Relaxed point defects in Ag2HgSiTe3Se (Cm)

Each is one defect in a periodic cell, named by the atoms that it adds and removes. Nearby atoms may have rearranged, and its site needn't be the most stable one. Unless it was free, the lattice is the bulk crystal's, which may come from another functional.

Hg in place of one Te atom (Ag12Hg7Se6Si6Te17, charge -2), loosely relaxed in r2SCAN+rVV10:
48
Lattice="-8.8056 4.3507 6.0138 -4.5284 8.7014 -6.0828 -4.5284 -8.7014 -6.0828" pbc="T T T"
Si -6.928 -4.215 -9.008
Si -7.031 4.293 -9.003
Hg -7.297 0.151 -8.043
Se -8.948 4.117 -7.771
Hg -10.097 -0.206 -7.083
Ag -8.572 2.025 -6.187
Ag -8.9 6.203 -6.243
Ag -13.398 1.968 -5.979
Ag -8.594 -2.207 -5.948
Te -10.985 2.343 -4.683
Te -6.816 -6.758 -4.617
Te -11.06 -2.408 -4.606
Te -11.131 6.325 -4.573
Te -6.808 6.826 -4.561
Te -6.437 -2 -4.375
Te -6.525 2 -4.388
Te -15.578 6.633 -4.414
Te -15.577 2.226 -4.31
Hg -7.074 -4.449 -3.092
Hg -11.366 0.005 -3.147
Hg -2.468 0.095 -3.083
Si -11.228 4.329 -3.035
Hg -6.903 4.492 -2.997
Hg -11.651 8.654 -3.025
Si -6.791 0.001 -2.873
Si -7.209 8.764 -2.928
Se -13.149 4.318 -1.848
Se -9.182 8.803 -1.77
Se -8.74 -0.044 -1.713
Se -4.321 4.604 -1.669
Te -13.675 -0.053 -1.468
Te -9.337 -4.384 -1.415
Te -9.274 4.37 -1.426
Te -4.76 -0.001 -1.348
Te -13.884 8.71 -1.331
Ag -13.072 2.325 -0.201
Ag -4.444 2.498 -0.17
Ag -13.13 6.275 -0.157
Ag -8.696 6.811 -0.155
Ag -8.772 1.994 -0.095
Ag -13.168 -2.362 0.007
Ag -8.871 -2.038 -0.011
Ag -13.144 11.025 0.064
Te -11.008 6.866 1.494
Te -11.032 1.966 1.583
Te -6.643 2.352 1.57
Si -6.856 4.331 3.135
Se -8.736 4.31 4.415

Hg in place of one Te atom (Ag12Hg7Se6Si6Te17, charge -4), relaxed in r2SCAN+rVV10:
48
Lattice="-8.8056 4.3507 6.0138 -4.5284 8.7014 -6.0828 -4.5284 -8.7014 -6.0828" pbc="T T T"
Si -7.026 4.123 -9.108
Hg -6.907 1.303 -8.843
Te -9.435 -0.276 -7.473
Se -8.835 4.326 -7.53
Te -5.626 -4.566 -7.125
Ag -4.767 -7.138 -6.346
Ag -8.972 2.062 -6.138
Ag -9.103 6.452 -6.02
Ag -8.946 -2.575 -5.886
Ag -4.33 6.692 -5.816
Ag -13.582 1.712 -5.744
Te -6.555 -1.948 -4.564
Te -6.662 1.938 -4.601
Te -11.18 2.369 -4.512
Te -11.35 6.403 -4.456
Te -6.831 6.817 -4.524
Te -6.572 -6.755 -4.291
Te -11.099 -2.209 -4.197
Te -15.679 2.296 -4.066
Hg -6.948 4.37 -3.13
Si -6.564 0.017 -2.955
Si -11.288 4.316 -2.99
Hg -11.585 8.85 -3.005
Si -2.711 4.462 -2.877
Hg -6.648 -4.18 -2.831
Si -6.946 8.648 -2.758
Hg -11.362 0.306 -2.039
Se -8.426 -0.034 -1.712
Se -13.127 4.248 -1.715
Se -4.652 4.232 -1.664
Te -4.454 0.003 -1.554
Se -8.937 8.649 -1.641
Te -9.183 -4.699 -1.504
Te -9.231 4.32 -1.482
Te -13.858 8.8 -1.373
Ag -8.591 -2.303 -0.449
Ag -13.027 2.049 -0.343
Ag -13.203 6.346 -0.207
Ag -8.896 1.924 -0.028
Ag -8.531 6.595 -0.005
Ag -4.162 2.235 0.085
Hg -11.189 -1.561 0.444
Te -11.037 7.065 1.345
Te -6.58 2.393 1.424
Te -11.1 2.016 1.592
Hg -11.094 4.597 2.552
Si -6.684 4.323 3.056
Se -8.638 3.979 4.174

Hg in place of one Te atom (Ag12Hg7Se6Si6Te17, charge +1, atomic moments summing to 0.6 μB), loosely relaxed in r2SCAN+rVV10:
48
Lattice="-8.8056 4.3507 6.0138 -4.5284 8.7014 -6.0828 -4.5284 -8.7014 -6.0828" pbc="T T T"
Hg -7.351 -0.319 -9.365
Si -11.353 0.015 -8.954
Si -6.994 4.453 -8.89
Se -8.935 4.501 -7.723
Te -9.313 0.048 -7.407
Ag -13.051 1.933 -6.155
Ag -8.731 -2.37 -6.136
Ag -8.743 2.473 -6.126
Ag -8.927 6.412 -5.927
Te -15.404 1.721 -4.621
Te -11.048 -2.38 -4.544
Te -6.637 1.97 -4.451
Te -11.016 2.426 -4.461
Te -6.633 6.766 -4.486
Te -6.472 -6.677 -4.397
Te -6.649 -1.947 -4.429
Te -11.298 6.389 -4.448
Hg -15.698 6.635 -4.291
Hg -2.897 -0.06 -3.187
Hg -7.256 4.361 -3.158
Hg -11.562 0 -3.14
Hg -11.716 8.854 -3.093
Hg -7.135 -4.305 -2.989
Si -11.439 4.371 -2.885
Si -6.966 0.02 -2.849
Si -2.414 4.229 -2.818
Se -13.399 4.355 -1.761
Se -8.792 8.73 -1.79
Se -8.901 0.046 -1.667
Se -4.357 4.322 -1.7
Te -9.384 -4.393 -1.295
Te -13.689 -0.054 -1.319
Te -4.922 0.028 -1.297
Te -9.385 4.386 -1.344
Te -13.814 8.738 -1.275
Ag -13.194 -2.571 -0.183
Ag -8.825 -2.028 -0.109
Ag -13.164 2.403 -0.051
Ag -13.116 6.325 -0.066
Ag -8.659 6.768 -0.101
Ag -8.581 2.045 -0.023
Ag -4.033 2.376 -0.016
Ag -13.087 11.141 0.012
Te -10.96 1.961 1.509
Te -6.397 2.387 1.554
Te -10.941 6.659 1.568
Si -6.791 4.349 3.115
Se -8.748 4.202 4.207

Hg in place of one Te atom (Ag12Hg7Se6Si6Te17, charge -1, atomic moments summing to 0.6 μB), loosely relaxed in r2SCAN+rVV10:
48
Lattice="-8.8056 4.3507 6.0138 -4.5284 8.7014 -6.0828 -4.5284 -8.7014 -6.0828" pbc="T T T"
Si -6.936 -4.215 -8.996
Si -7.025 4.295 -8.982
Hg -7.249 0.181 -8.065
Se -8.946 4.136 -7.763
Hg -10.018 -0.187 -7.254
Ag -8.578 2.037 -6.2
Ag -8.869 6.217 -6.235
Ag -8.619 -2.244 -5.971
Ag -13.42 2.005 -5.962
Te -10.991 2.335 -4.686
Te -11.075 -2.369 -4.616
Te -11.117 6.329 -4.577
Te -6.768 -6.771 -4.543
Te -6.78 6.805 -4.533
Te -6.458 -1.978 -4.399
Te -6.523 1.967 -4.417
Te -15.576 6.609 -4.375
Te -15.592 2.254 -4.276
Hg -7.093 -4.409 -3.112
Hg -11.451 0.018 -3.149
Hg -2.54 0.079 -3.091
Hg -6.936 4.424 -3.072
Hg -11.677 8.665 -3.056
Si -11.201 4.33 -3.041
Si -6.824 -0.002 -2.855
Si -7.283 8.728 -2.917
Se -13.108 4.297 -1.838
Se -8.783 -0.047 -1.716
Se -4.332 4.562 -1.671
Se -9.213 8.8 -1.717
Te -9.328 -4.362 -1.417
Te -13.701 -0.048 -1.423
Te -9.233 4.356 -1.435
Te -4.784 0.007 -1.324
Te -13.865 8.712 -1.312
Ag -13.053 2.324 -0.172
Ag -13.105 6.268 -0.165
Ag -8.765 1.981 -0.091
Ag -4.376 2.487 -0.12
Ag -8.736 6.782 -0.138
Ag -13.146 -2.375 0.003
Ag -8.875 -2.022 0.01
Ag -13.121 11.06 0.033
Te -11.015 6.852 1.523
Te -11.012 1.962 1.598
Te -6.621 2.368 1.553
Si -6.827 4.344 3.115
Se -8.72 4.339 4.364

Hg in place of one Ag atom (Ag11Hg7Se6Si6Te18, charge +1), relaxed in r2SCAN+rVV10:
48
Lattice="-8.8056 4.3507 6.0138 -4.5284 8.7014 -6.0828 -4.5284 -8.7014 -6.0828" pbc="T T T"
Hg -7.269 -0.114 -9.094
Si -7.017 4.385 -8.924
Se -8.952 4.352 -7.78
Te -9.439 0.009 -7.361
Ag -8.741 -2.395 -6.112
Ag -13.17 1.914 -6.123
Ag -8.739 2.394 -6.098
Ag -8.749 6.303 -6.081
Te -6.683 -6.723 -4.459
Te -11.058 -2.394 -4.509
Te -6.618 -1.932 -4.477
Te -15.489 1.929 -4.535
Te -6.611 1.976 -4.459
Te -11.054 2.418 -4.503
Te -11.076 6.319 -4.494
Te -6.6 6.732 -4.469
Te -15.436 6.694 -4.426
Hg -11.551 0.007 -3.171
Hg -11.654 8.702 -3.15
Hg -7.164 -4.28 -3.072
Hg -2.871 0.009 -3.123
Hg -7.244 4.351 -3.117
Si -6.945 0.017 -2.88
Si -2.496 4.317 -2.885
Si -11.383 4.359 -2.904
Si -6.902 8.678 -2.881
Se -8.847 8.691 -1.753
Se -8.878 0.004 -1.717
Se -13.315 4.342 -1.738
Se -4.415 4.353 -1.721
Te -13.758 0.081 -1.404
Te -13.792 8.675 -1.351
Te -9.334 -4.391 -1.303
Te -4.945 -0.023 -1.283
Te -9.373 4.347 -1.318
Ag -8.657 -1.996 -0.096
Ag -8.647 1.971 -0.053
Ag -4.255 2.376 -0.072
Ag -8.653 6.727 -0.081
Ag -13.109 11.051 -0.077
Hg -13.074 -2.315 -0.037
Ag -13.082 2.423 -0.014
Ag -13.103 6.297 -0.046
Te -10.943 1.983 1.592
Te -6.532 2.396 1.603
Te -10.948 6.709 1.568
Si -6.793 4.362 3.178
Se -8.75 4.35 4.347

Si in place of one Se atom (Ag12Hg6Se5Si7Te18, charge -2), relaxed in r2SCAN+rVV10:
48
Lattice="-8.8056 4.3507 6.0138 -4.5284 8.7014 -6.0828 -4.5284 -8.7014 -6.0828" pbc="T T T"
Si -6.994 4.338 -8.955
Hg -6.459 -0.025 -8.635
Se -8.934 4.347 -7.781
Te -9.312 -0.013 -7.56
Ag -8.776 2.297 -6.173
Ag -8.755 -2.308 -6.124
Ag -8.764 6.34 -6.137
Ag -13.237 1.921 -6.031
Te -6.697 -6.737 -4.465
Te -11.051 -2.358 -4.499
Te -6.594 -1.965 -4.488
Te -15.554 1.959 -4.489
Te -6.636 1.98 -4.495
Te -11.037 2.407 -4.508
Te -11.062 6.296 -4.522
Te -15.532 6.729 -4.471
Te -6.656 6.759 -4.472
Hg -2.844 -0.002 -3.297
Hg -7.183 -4.308 -3.095
Hg -11.646 0.066 -3.124
Hg -7.195 4.341 -3.09
Hg -11.624 8.643 -3.131
Si -6.942 0.01 -2.912
Si -11.495 4.352 -2.862
Si -2.472 4.362 -2.869
Si -6.911 8.701 -2.849
Se -8.863 -0.013 -1.723
Se -4.41 4.368 -1.697
Se -8.857 8.689 -1.698
Te -4.91 0.002 -1.365
Te -9.37 4.358 -1.352
Te -13.795 8.861 -1.359
Te -9.357 -4.385 -1.312
Te -13.806 -0.188 -1.339
Si -13.168 4.365 -1.324
Ag -13.136 2.224 -0.29
Ag -13.174 6.463 -0.202
Ag -4.286 2.372 -0.056
Ag -8.729 -1.979 -0.006
Ag -8.744 1.983 -0.038
Ag -8.717 6.702 -0.004
Ag -13.133 11.253 -0.016
Ag -13.142 -2.571 0.057
Te -11.091 1.905 1.504
Te -11.079 6.797 1.519
Te -6.575 2.385 1.583
Si -6.814 4.366 3.157
Se -8.783 4.371 4.234

Si in place of one Se atom (Ag12Hg6Se5Si7Te18, charge -1, atomic moments summing to 0.6 μB), loosely relaxed in r2SCAN+rVV10:
48
Lattice="-8.8056 4.3507 6.0138 -4.5284 8.7014 -6.0828 -4.5284 -8.7014 -6.0828" pbc="T T T"
Si -6.986 4.318 -8.968
Se -8.922 4.349 -7.801
Te -9.279 -0.019 -7.588
Ag -8.816 2.297 -6.2
Ag -8.816 -2.304 -6.143
Ag -13.254 1.922 -6.05
Ag -8.763 6.311 -6.132
Te -15.608 6.752 -4.558
Te -6.654 -6.738 -4.502
Te -11.083 -2.382 -4.491
Te -15.594 1.972 -4.539
Te -6.723 1.968 -4.457
Te -11.057 2.399 -4.521
Te -11.07 6.292 -4.538
Te -6.627 6.753 -4.519
Te -6.705 -1.971 -4.438
Hg -2.838 0.021 -3.168
Hg -7.18 -4.39 -3.075
Hg -11.583 0.032 -3.134
Hg -7.125 4.398 -3.061
Hg -11.53 8.666 -3.134
Si -6.974 0.004 -2.866
Si -11.429 4.351 -2.905
Si -2.478 4.405 -2.872
Si -6.869 8.699 -2.894
Hg -15.29 4.381 -2.783
Se -8.892 -0.013 -1.676
Se -4.406 4.352 -1.682
Se -8.814 8.702 -1.729
Si -13.223 4.332 -1.464
Te -13.771 0.063 -1.365
Te -9.347 4.37 -1.354
Te -13.743 8.604 -1.379
Te -9.348 -4.381 -1.306
Te -4.943 -0.004 -1.317
Ag -13.154 11.031 -0.167
Ag -13.187 -2.365 -0.148
Ag -8.718 2.011 -0.056
Ag -8.747 -1.988 0.015
Ag -13.19 2.421 0.01
Ag -4.277 2.371 -0.023
Ag -13.208 6.244 0.024
Ag -8.704 6.726 -0.038
Te -10.999 1.959 1.59
Te -6.572 2.403 1.59
Te -11.01 6.781 1.58
Si -6.822 4.358 3.186
Se -8.776 4.345 4.299

Si in place of one Te atom (Ag12Hg6Se6Si7Te17, charge -2), relaxed in r2SCAN+rVV10:
48
Lattice="-8.8056 4.3507 6.0138 -4.5284 8.7014 -6.0828 -4.5284 -8.7014 -6.0828" pbc="T T T"
Si -6.939 4.33 -8.995
Si -11.366 0.024 -8.752
Hg -7.838 -0.043 -8.79
Se -8.856 4.389 -7.798
Si -9.717 0.022 -7.133
Ag -8.853 -2.136 -6.493
Ag -8.832 2.154 -6.449
Ag -13.195 1.954 -6.009
Ag -8.778 6.324 -6.049
Te -6.743 -1.954 -4.585
Te -6.726 1.976 -4.562
Te -10.968 -2.424 -4.517
Te -10.955 2.45 -4.513
Te -11.11 6.315 -4.506
Te -6.672 -6.759 -4.417
Te -15.463 2.077 -4.383
Te -15.488 6.635 -4.4
Te -6.655 6.817 -4.423
Hg -11.58 0.018 -3.292
Hg -7.124 -4.329 -3.16
Hg -7.05 4.378 -3.154
Hg -2.612 -0.006 -3.097
Si -6.887 0.003 -2.966
Hg -11.431 8.704 -3.045
Si -11.342 4.361 -2.873
Si -2.403 4.379 -2.891
Se -13.283 4.376 -1.751
Se -8.784 -0.01 -1.743
Se -4.32 4.3 -1.694
Se -8.906 8.724 -1.669
Te -9.3 -4.388 -1.355
Te -13.688 -0.059 -1.416
Te -4.867 -0.025 -1.394
Te -9.252 4.38 -1.374
Te -13.719 8.732 -1.394
Ag -8.7 1.983 -0.072
Ag -13.203 2.358 -0.106
Ag -8.768 -1.99 -0.043
Ag -4.265 2.319 0.006
Ag -13.169 6.339 -0.049
Ag -8.634 6.746 0.007
Ag -13.127 -2.379 0.056
Ag -13.102 11.029 0.074
Te -11.017 1.953 1.503
Te -10.984 6.758 1.538
Te -6.58 2.416 1.599
Si -6.852 4.373 3.213
Se -8.757 4.317 4.438

Si in place of one Te atom (Ag12Hg6Se6Si7Te17, charge -1, atomic moments summing to 0.6 μB), loosely relaxed in r2SCAN+rVV10:
48
Lattice="-8.8056 4.3507 6.0138 -4.5284 8.7014 -6.0828 -4.5284 -8.7014 -6.0828" pbc="T T T"
Si -6.978 -4.274 -8.957
Hg -7.88 0.024 -8.99
Si -6.968 4.289 -8.973
Si -11.44 0.014 -8.792
Se -8.89 4.25 -7.775
Si -9.659 0.001 -7.267
Ag -8.756 2.107 -6.266
Ag -8.752 -2.079 -6.249
Ag -8.761 6.269 -6.143
Ag -13.209 1.972 -6.045
Te -6.687 -6.781 -4.454
Te -11.016 -2.397 -4.508
Te -6.607 -1.948 -4.511
Te -6.619 1.951 -4.517
Te -10.986 2.392 -4.513
Te -11.057 6.309 -4.516
Te -15.481 2.082 -4.419
Te -15.477 6.646 -4.448
Te -6.67 6.799 -4.435
Hg -7.182 -4.358 -3.175
Hg -11.642 0.003 -3.215
Hg -2.618 -0.004 -3.08
Hg -7.103 4.362 -3.133
Hg -11.516 8.682 -3.062
Si -6.868 0.001 -2.899
Si -11.311 4.356 -2.903
Se -13.273 4.358 -1.831
Se -8.798 -0.018 -1.74
Se -4.368 4.462 -1.661
Se -8.955 8.723 -1.67
Te -13.75 -0.02 -1.375
Te -13.758 8.709 -1.36
Te -9.311 -4.367 -1.349
Te -4.84 -0.006 -1.321
Te -9.277 4.366 -1.339
Ag -8.691 1.964 -0.068
Ag -13.097 2.406 -0.147
Ag -4.279 2.422 -0.053
Ag -13.097 6.291 -0.116
Ag -13.126 -2.365 0.017
Ag -8.706 -1.986 -0.041
Ag -8.673 6.755 0
Ag -13.121 11.047 0.026
Te -10.998 1.935 1.551
Te -6.565 2.394 1.596
Te -11.002 6.78 1.575
Si -6.831 4.352 3.191
Se -8.741 4.34 4.402

Si in place of one Ag atom (Ag11Hg6Se6Si7Te18, charge +3), relaxed in r2SCAN+rVV10:
48
Lattice="-8.8056 4.3507 6.0138 -4.5284 8.7014 -6.0828 -4.5284 -8.7014 -6.0828" pbc="T T T"
Hg -7.118 -0.337 -9.005
Se -9.001 4.308 -7.725
Te -9.36 -0.015 -7.417
Ag -8.833 -2.464 -6.134
Ag -13.181 1.717 -6.147
Ag -8.901 6.32 -6.075
Ag -8.817 2.32 -6.027
Te -6.569 -6.679 -4.596
Te -11.143 -2.363 -4.568
Te -6.705 -1.83 -4.555
Te -15.749 6.662 -4.583
Te -6.644 6.653 -4.568
Te -15.443 1.759 -4.54
Te -11.148 2.473 -4.514
Te -11.223 6.357 -4.493
Te -6.656 2.043 -4.43
Hg -11.082 0.045 -3.174
Hg -11.773 8.762 -3.235
Hg -3.05 -0.028 -3.137
Hg -7.415 4.373 -3.143
Si -6.736 8.608 -3.001
Si -2.602 -4.286 -2.905
Hg -6.947 -3.999 -2.885
Si -6.99 0.073 -2.881
Si -2.523 4.17 -2.879
Si -11.488 4.399 -2.894
Si -11.206 -4.185 -2.828
Se -8.747 8.776 -2.029
Se -4.438 4.3 -1.753
Se -13.399 4.31 -1.668
Se -8.853 0.054 -1.569
Te -13.597 -0.116 -1.46
Te -13.896 8.628 -1.432
Te -9.184 -4.48 -1.318
Te -9.482 4.452 -1.306
Te -5.045 -0.002 -1.239
Ag -8.698 6.923 -0.222
Ag -8.865 -2.07 -0.057
Si -13.272 -2.239 -0.044
Ag -8.633 2.147 -0.037
Ag -13.146 2.25 -0.047
Ag -4.282 2.393 -0.026
Ag -13.143 6.323 -0.019
Ag -13.128 10.969 -0.026
Te -10.978 2.018 1.581
Te -10.936 6.604 1.558
Te -6.567 2.499 1.694
Se -8.62 4.548 4.667
